Relaxed structures: Fm-3m KCl(100) on Ia-3 In2O3(100)

5 cells of KCl(100) on 1 of In2O3(100), with [031] along [001]; the film is strained by +2.9% and +2.9% in the plane and −0.5% along its normal. The learned potential PET-MAD placed the film on the substrate, for up to three pairs of terminations. DFT then relaxed up to 6 Å on each side of the interface, with the rest of the substrate held and the rest of the film rigid, and the same atoms of each slab alone.

The interface (30 Cl, 64 In, 30 K and 96 O atoms), relaxed in r2SCAN+rVV10:
220
Lattice="10.1503 0 0 0 10.1503 0 0 0 51.84" pbc="T T F"
O 9.063 6.175 6.52
In 9.81 7.582 7.728
In 8.007 5.124 7.937
In 4.911 7.549 8.046
O 1.586 8.314 8.172
In 2.464 0.05 8.26
O 6.762 7.004 8.28
O 3.758 1.6 8.625
O 9.254 3.575 8.735
O 6.848 0.972 8.819
O 3.711 6.112 8.826
O 8.887 9.05 8.816
O 6.502 4.15 9.008
O 4.015 9.008 9.127
O 1.096 1.173 9.27
O 9.12 6.37 9.399
In 7.719 2.528 9.846
In 5.231 0.528 9.96
In 2.558 7.486 10.073
In 7.685 7.775 10.123
In 2.567 2.405 10.191
In 5.186 5.231 10.159
In 10.078 9.917 10.245
In 10.044 4.728 10.271
O 6.163 8.992 11.041
O 9.011 1.278 11.134
O 3.969 3.799 11.062
O 1.167 6.225 11.082
O 1.588 8.976 11.326
O 3.58 1.018 11.441
O 1.238 3.496 11.434
O 6.661 6.248 11.379
O 6.303 1.668 11.502
O 8.538 3.937 11.505
O 3.912 6.586 11.527
O 8.939 8.676 11.659
In 7.537 0.091 12.304
In 2.576 5.068 12.313
In 0.34 7.61 12.642
In 5.429 7.638 12.61
In 4.767 2.494 12.661
In 9.784 2.545 12.659
In 7.593 5.089 12.977
In 2.547 10.12 12.967
O 1.201 1.568 13.74
O 6.276 3.507 13.74
O 8.949 6.643 13.74
O 3.874 8.582 13.74
O 8.582 1.111 13.83
O 3.507 3.964 13.83
O 1.568 6.186 13.83
O 6.643 9.04 13.83
O 3.964 1.201 14.197
O 9.04 3.874 14.197
O 6.186 6.276 14.197
O 1.111 8.949 14.197
In 0 0.34 15.167
In 2.538 2.538 15.167
In 7.613 2.538 15.167
In 5.075 4.735 15.167
In 0 5.415 15.167
In 2.538 7.613 15.167
In 7.613 7.613 15.167
In 5.075 9.81 15.167
O 6.186 1.201 16.137
O 1.111 3.874 16.137
O 3.964 6.276 16.137
O 9.04 8.949 16.137
O 1.568 1.111 16.503
O 6.643 3.964 16.503
O 8.582 6.186 16.503
O 3.507 9.04 16.503
O 8.949 1.568 16.594
O 3.874 3.507 16.594
O 1.201 6.643 16.594
O 6.276 8.582 16.594
In 7.613 0 17.364
In 2.538 5.075 17.364
In 0.34 2.538 17.704
In 5.415 2.538 17.704
In 4.735 7.613 17.704
In 9.81 7.613 17.704
In 2.538 0 18.045
In 7.613 5.075 18.045
O 3.874 1.568 18.815
O 8.949 3.507 18.815
O 6.276 6.643 18.815
O 1.201 8.582 18.815
O 6.643 1.111 18.905
O 1.568 3.964 18.905
O 3.507 6.186 18.905
O 8.582 9.04 18.905
O 1.111 1.201 19.272
O 6.186 3.874 19.272
O 9.04 6.276 19.272
O 3.964 8.949 19.272
In 5.075 0.34 20.242
In 2.538 2.538 20.242
In 7.613 2.538 20.242
In 0 4.735 20.242
In 5.075 5.415 20.242
In 2.538 7.613 20.242
In 7.613 7.613 20.242
In 0 9.81 20.242
O 9.04 1.201 21.212
O 3.964 3.874 21.212
O 1.111 6.276 21.212
O 6.186 8.949 21.212
O 3.507 1.111 21.579
O 8.582 3.964 21.579
O 6.643 6.186 21.579
O 1.568 9.04 21.579
O 6.276 1.568 21.669
O 1.201 3.507 21.669
O 3.874 6.643 21.669
O 8.949 8.582 21.669
In 7.601 0.039 22.433
In 2.566 5.048 22.432
In 4.717 2.502 22.803
In 9.805 2.556 22.787
In 0.363 7.61 22.751
In 5.392 7.652 22.76
In 7.57 5.075 23.112
In 2.587 10.088 23.113
O 1.213 1.509 23.781
O 6.244 3.534 23.842
O 1.611 6.195 23.906
O 3.851 8.513 23.891
O 6.567 9.146 23.931
O 3.493 3.893 24.027
O 8.938 6.66 23.976
O 8.549 1.191 24.053
O 6.196 6.341 24.338
O 1.127 8.881 24.287
O 3.972 1.145 24.377
O 8.965 3.917 24.355
In 0.029 0.268 25.143
In 0.103 5.395 25.15
In 7.613 7.805 25.169
In 5.008 4.841 25.251
In 2.529 2.388 25.36
In 7.533 2.602 25.366
In 2.516 7.567 25.421
In 4.918 9.684 25.487
O 1.066 3.777 26.027
O 9.011 9.065 26.184
O 6.116 1.174 26.363
O 3.718 6.013 26.362
O 6.462 4.029 26.547
O 1.297 1.055 26.59
O 0.904 6.6 26.673
O 6.361 8.512 26.674
O 3.383 8.97 26.666
O 3.493 3.209 27.163
O 8.539 1.861 27.264
In 7.599 10.076 27.333
In 2.201 5.04 27.444
In 0.335 2.493 27.7
In 5.384 2.689 27.699
K 1.307 9.027 28.161
K 4.946 7.462 28.433
O 0.869 4.114 28.78
K 9.507 6.082 29.354
Cl 5.141 0.913 29.465
Cl 8.127 9.035 29.559
Cl 5.954 4.334 29.688
Cl 2.491 6.495 29.768
Cl 0.678 1.21 30.022
K 2.951 3.252 30.118
K 7.97 2.062 30.154
Cl 9.437 5.426 32.584
K 4.42 0.336 32.847
K 8.495 8.578 32.837
K 6.365 4.571 32.898
K 2.42 6.551 32.866
Cl 5.478 7.551 32.902
Cl 7.459 1.49 32.994
K 0.413 2.337 32.978
Cl 3.394 3.422 33.024
Cl 1.395 9.478 33.017
Cl 4.421 0.409 36.012
K 7.466 1.424 36.012
Cl 0.361 2.439 36.012
K 3.406 3.454 36.012
Cl 6.451 4.469 36.012
K 9.496 5.484 36.012
Cl 2.391 6.499 36.012
K 5.436 7.514 36.012
Cl 8.481 8.529 36.012
K 1.376 9.544 36.012
K 4.421 0.409 39.115
Cl 7.466 1.424 39.115
K 0.361 2.439 39.115
Cl 3.406 3.454 39.115
K 6.451 4.469 39.115
Cl 9.496 5.484 39.115
K 2.391 6.499 39.115
Cl 5.436 7.514 39.115
K 8.481 8.529 39.115
Cl 1.376 9.544 39.115
Cl 4.415 0.412 42.222
K 7.479 1.417 42.224
Cl 0.355 2.442 42.222
K 3.419 3.447 42.224
Cl 6.446 4.472 42.222
K 9.509 5.477 42.224
Cl 2.385 6.503 42.222
K 5.449 7.507 42.224
Cl 8.476 8.533 42.222
K 1.389 9.537 42.224
K 4.424 0.411 45.304
Cl 7.467 1.429 45.326
K 0.364 2.441 45.304
Cl 3.407 3.459 45.326
K 6.454 4.471 45.304
Cl 9.497 5.489 45.326
K 2.394 6.501 45.304
Cl 5.437 7.519 45.326
K 8.484 8.531 45.304
Cl 1.377 9.549 45.326

The strained slab of Fm-3m KCl(100) alone (30 Cl and 30 K atoms), relaxed in r2SCAN+rVV10:
60
Lattice="10.1503 0 0 0 10.1503 0 0 0 28.8" pbc="T T F"
Cl 4.411 0.443 6.646
Cl 6.447 4.513 6.646
Cl 2.384 6.543 6.637
Cl 8.478 8.575 6.642
K 7.462 1.477 6.671
Cl 0.353 2.491 6.651
K 3.397 3.482 6.672
K 9.495 5.534 6.678
K 5.44 7.552 6.67
K 1.363 9.578 6.671
K 4.422 0.429 9.74
Cl 7.469 1.445 9.739
K 0.366 2.461 9.733
Cl 3.409 3.477 9.741
K 6.46 4.489 9.739
Cl 9.499 5.511 9.745
K 2.397 6.52 9.737
Cl 5.439 7.536 9.747
K 8.485 8.55 9.739
Cl 1.374 9.567 9.742
Cl 4.425 0.426 12.849
K 7.47 1.441 12.849
Cl 0.365 2.456 12.849
K 3.41 3.471 12.849
Cl 6.455 4.486 12.849
K 9.5 5.501 12.849
Cl 2.395 6.516 12.849
K 5.44 7.531 12.849
Cl 8.485 8.546 12.849
K 1.38 9.561 12.849
K 4.425 0.426 15.952
Cl 7.47 1.441 15.952
K 0.365 2.456 15.952
Cl 3.41 3.471 15.952
K 6.455 4.486 15.952
Cl 9.5 5.501 15.952
K 2.395 6.516 15.952
Cl 5.44 7.531 15.952
K 8.485 8.546 15.952
Cl 1.38 9.561 15.952
Cl 4.419 0.43 19.059
K 7.482 1.434 19.061
Cl 0.359 2.46 19.059
K 3.422 3.464 19.061
Cl 6.449 4.49 19.059
K 9.512 5.494 19.061
Cl 2.389 6.52 19.059
K 5.452 7.524 19.061
Cl 8.479 8.55 19.059
K 1.392 9.554 19.061
K 4.427 0.428 22.14
K 0.367 2.458 22.14
K 6.457 4.488 22.14
K 2.397 6.518 22.14
K 8.487 8.548 22.14
Cl 7.471 1.446 22.163
Cl 3.41 3.476 22.163
Cl 9.501 5.506 22.163
Cl 5.441 7.536 22.163
Cl 1.38 9.566 22.163

The interface (30 Cl, 64 In, 30 K and 96 O atoms), relaxed in r2SCAN+rVV10:
220
Lattice="10.1503 0 0 0 10.1503 0 0 0 53.76" pbc="T T F"
O 6.409 3.886 7.178
O 8.836 6.259 7.178
In 5.575 2.577 8.386
In 7.619 5.078 8.41
In 9.663 7.572 8.387
In 2.544 0 8.939
O 3.721 1.761 9.081
O 1.368 8.387 9.078
O 6.556 1.081 9.445
O 8.963 3.626 9.421
O 6.267 6.527 9.418
O 8.681 9.07 9.441
O 1.162 1.143 9.925
O 3.92 9.009 9.931
O 6.185 3.774 10.028
O 9.039 6.376 10.025
In 7.704 2.471 10.69
In 7.526 7.684 10.688
In 5.189 0.315 10.792
In 2.545 2.448 10.842
In 2.536 7.704 10.843
In 10.041 9.839 10.792
In 9.93 4.764 10.873
In 5.3 5.39 10.87
O 3.901 3.886 11.706
O 1.177 6.267 11.708
O 9.044 1.218 11.792
O 6.186 8.935 11.792
O 1.169 3.529 12.045
O 3.909 6.622 12.046
O 3.561 1.08 12.097
O 1.516 9.072 12.097
O 6.309 1.545 12.249
O 8.54 3.906 12.225
O 6.691 6.246 12.223
O 8.921 8.608 12.249
In 7.613 0.001 13.008
In 2.538 5.075 12.954
In 4.769 2.532 13.311
In 9.796 2.534 13.328
In 0.306 7.62 13.312
In 5.43 7.617 13.328
In 2.538 0 13.671
In 7.613 5.076 13.701
O 1.201 1.568 14.43
O 6.276 3.507 14.43
O 8.949 6.643 14.43
O 3.874 8.582 14.43
O 8.582 1.111 14.52
O 3.507 3.964 14.52
O 1.568 6.186 14.52
O 6.643 9.04 14.52
O 3.964 1.201 14.887
O 9.04 3.874 14.887
O 6.186 6.276 14.887
O 1.111 8.949 14.887
In 0 0.34 15.856
In 2.538 2.538 15.856
In 7.613 2.538 15.856
In 5.075 4.735 15.856
In 0 5.415 15.856
In 2.538 7.613 15.856
In 7.613 7.613 15.856
In 5.075 9.81 15.856
O 6.186 1.201 16.826
O 1.111 3.874 16.826
O 3.964 6.276 16.826
O 9.04 8.949 16.826
O 1.568 1.111 17.193
O 6.643 3.964 17.193
O 8.582 6.186 17.193
O 3.507 9.04 17.193
O 8.949 1.568 17.283
O 3.874 3.507 17.283
O 1.201 6.643 17.283
O 6.276 8.582 17.283
In 7.613 0 18.054
In 2.538 5.075 18.054
In 0.34 2.538 18.394
In 5.415 2.538 18.394
In 4.735 7.613 18.394
In 9.81 7.613 18.394
In 2.538 0 18.734
In 7.613 5.075 18.734
O 3.874 1.568 19.505
O 8.949 3.507 19.505
O 6.276 6.643 19.505
O 1.201 8.582 19.505
O 6.643 1.111 19.595
O 1.568 3.964 19.595
O 3.507 6.186 19.595
O 8.582 9.04 19.595
O 1.111 1.201 19.962
O 6.186 3.874 19.962
O 9.04 6.276 19.962
O 3.964 8.949 19.962
In 5.075 0.34 20.932
In 2.538 2.538 20.932
In 7.613 2.538 20.932
In 0 4.735 20.932
In 5.075 5.415 20.932
In 2.538 7.613 20.932
In 7.613 7.613 20.932
In 0 9.81 20.932
O 9.04 1.201 21.901
O 3.964 3.874 21.901
O 1.111 6.276 21.901
O 6.186 8.949 21.901
O 3.507 1.111 22.268
O 8.582 3.964 22.268
O 6.643 6.186 22.268
O 1.568 9.04 22.268
O 6.276 1.568 22.358
O 1.201 3.507 22.358
O 3.874 6.643 22.358
O 8.949 8.582 22.358
In 7.614 0.004 23.117
In 2.534 5.077 23.079
In 4.732 2.525 23.463
In 9.834 2.534 23.481
In 0.338 7.626 23.466
In 5.392 7.622 23.475
In 2.535 0 23.796
In 7.621 5.082 23.849
O 1.221 1.555 24.536
O 3.849 8.594 24.533
O 3.477 3.925 24.557
O 1.584 6.228 24.568
O 8.63 1.081 24.675
O 6.269 3.51 24.73
O 6.602 9.073 24.659
O 8.966 6.658 24.777
O 3.999 1.188 24.987
O 1.061 8.96 24.997
O 8.981 3.894 25.088
O 6.254 6.271 25.079
In 4.9 4.78 25.886
In 0.188 5.389 25.933
In 0.065 0.341 26.049
In 7.611 2.402 25.973
In 2.611 2.474 26.018
In 2.453 7.676 26.02
In 7.601 7.772 25.984
In 5.003 9.808 26.037
O 1.158 3.815 26.802
O 3.915 6.346 26.776
O 6.263 1.11 26.948
O 8.953 9.056 27.006
O 1.563 1.084 27.305
O 4 3.525 27.291
O 3.464 9.102 27.287
O 1.149 6.59 27.369
O 8.867 1.794 27.615
O 6.277 8.418 27.552
In 7.582 0.019 28.125
In 2.628 5.04 28.152
In 0.55 2.485 28.476
In 4.451 7.727 28.476
K 3.836 1.726 29.387
K 0.682 8.268 29.383
O 1.763 3.711 29.502
O 3.717 6.188 29.539
Cl 7.431 9.972 30.492
Cl 0.491 1.036 30.597
Cl 4.109 9.038 30.669
Cl 9.25 5.894 30.944
K 6.187 6.57 31.121
K 8.245 2.94 31.164
Cl 5.347 3.658 31.242
K 2.386 5.112 31.437
K 1.257 1.677 34.086
K 9.316 5.912 34.142
Cl 6.215 6.864 34.143
K 7.293 9.904 34.12
Cl 8.383 2.783 34.17
K 3.23 8.032 34.175
Cl 0.188 8.879 34.185
Cl 4.279 0.769 34.254
K 5.262 3.718 34.25
Cl 2.202 4.835 34.322
K 4.255 0.77 37.286
Cl 1.209 1.785 37.286
K 8.315 2.8 37.286
Cl 5.27 3.815 37.286
K 2.224 4.83 37.286
Cl 9.33 5.845 37.286
K 6.285 6.86 37.286
Cl 3.24 7.876 37.286
K 0.194 8.891 37.286
Cl 7.3 9.905 37.286
Cl 4.255 0.77 40.39
K 1.209 1.785 40.39
Cl 8.315 2.8 40.39
K 5.27 3.815 40.39
Cl 2.224 4.83 40.39
K 9.33 5.845 40.39
Cl 6.285 6.86 40.39
K 3.24 7.876 40.39
Cl 0.194 8.891 40.39
K 7.3 9.905 40.39
K 4.267 0.777 43.498
Cl 1.204 1.782 43.496
K 8.327 2.808 43.498
Cl 5.264 3.812 43.496
K 2.237 4.838 43.498
Cl 9.324 5.842 43.496
K 6.297 6.868 43.498
Cl 3.234 7.872 43.496
K 0.207 8.898 43.498
Cl 7.294 9.902 43.496
Cl 4.255 0.765 46.6
K 1.212 1.783 46.578
Cl 8.316 2.795 46.6
K 5.272 3.813 46.578
Cl 2.225 4.825 46.6
K 9.332 5.843 46.578
Cl 6.285 6.855 46.6
K 3.242 7.873 46.578
Cl 0.195 8.885 46.6
K 7.302 9.903 46.578
